Relaxed surfaces of GePb2O4 (P42/mbc)

Miller indices refer to the conventional cell with roughly a = 8.6 Å, c = 6.0 Å. A slab's termination, or an adsorbate's site, needn't be the most stable one. Unless it was free, the lattice is the bulk crystal's, which may come from another functional.

A (001) slab (8 Ge, 32 O and 16 Pb atoms), relaxed in r2SCAN:
56
Lattice="8.5868 0 0 0 8.5868 0 0 0 26.2371" pbc="T T F"
O 3.243 1.165 6.917
O 5.344 7.422 6.917
Ge 4.293 0 7.634
Pb 7.397 2.024 8.135
Pb 1.19 6.563 8.135
Pb 2.985 2.812 8.45
Pb 5.602 5.774 8.45
O 0.728 3.035 8.818
O 7.858 5.552 8.818
O 5.273 0.878 8.908
O 3.313 7.709 8.908
O 7.054 3.144 9.912
O 1.533 5.443 9.912
Ge 0 4.293 10.078
O 3.113 1.484 10.231
O 5.474 7.103 10.231
Ge 4.293 0 10.338
Pb 1.417 1.199 11.602
Pb 5.586 3.066 11.595
O 0.934 3.475 11.573
O 7.653 5.112 11.573
Pb 3.001 5.521 11.595
Pb 7.17 7.387 11.602
O 5.303 0.768 11.757
O 3.283 7.819 11.757
O 7.23 2.949 13.038
Ge 0 4.293 13
O 1.357 5.638 13.038
Ge 4.293 0 13.237
O 2.949 1.357 13.199
O 5.638 7.23 13.199
O 0.768 3.283 14.48
O 7.819 5.303 14.48
Pb 7.387 1.417 14.635
Pb 3.066 3.001 14.642
Pb 5.521 5.586 14.642
Pb 1.199 7.17 14.635
O 5.112 0.934 14.664
O 3.475 7.653 14.664
Ge 0 4.293 15.899
O 7.103 3.113 16.006
O 1.484 5.474 16.006
Ge 4.293 0 16.159
O 3.144 1.533 16.326
O 5.443 7.054 16.326
O 0.878 3.313 17.329
O 7.709 5.273 17.329
O 5.552 0.728 17.419
O 3.035 7.858 17.419
Pb 5.774 2.985 17.787
Pb 2.812 5.602 17.787
Pb 2.024 1.19 18.103
Pb 6.563 7.397 18.103
Ge 0 4.293 18.603
O 7.422 3.243 19.32
O 1.165 5.344 19.32
